Relaxed crystal structures

Cu6SnWS8 (P-4m2), relaxed in HSE06:
{"group": "P-4m2", "cell": {"a": 7.648, "c": 5.275}, "sites": [["Cu", "2g", 0, 0.5, 0.4979], ["Cu", "4h", 0.2523, 0.2523, 0], ["Sn", "1c", 0.5, 0.5, 0.5], ["W", "1d", 0, 0, 0.5], ["S", "4j", 0.2378, 0, 0.7416], ["S", "4k", 0.2386, 0.5, 0.7572]]}

Li2SnSeS2 (Cmc21), relaxed in HSE06:
{"group": "Cmc2_1", "cell": {"a": 12.171, "b": 7.013, "c": 6.583}, "sites": [["Li", "8b", 0.1797, 0.1501, 0], ["Sn", "4a", 0, 0.3175, 0.4676], ["Se", "4a", 0, 0.328, 0.863], ["S", "8b", 0.1651, 0.1718, 0.3664]]}

BaCu2SnSe4 (Ama2), relaxed in HSE06:
{"group": "Ama2", "cell": {"a": 11.154, "b": 11.351, "c": 6.804}, "sites": [["Ba", "4a", 0, 0, 0], ["Cu", "8c", 0.1287, 0.2172, 0.4107], ["Sn", "4b", 0.25, 0.3529, 0.9091], ["Se", "4b", 0.25, 0.059, 0.2572], ["Se", "4b", 0.25, 0.3863, 0.2771], ["Se", "8c", 0.0713, 0.2486, 0.7547]]}
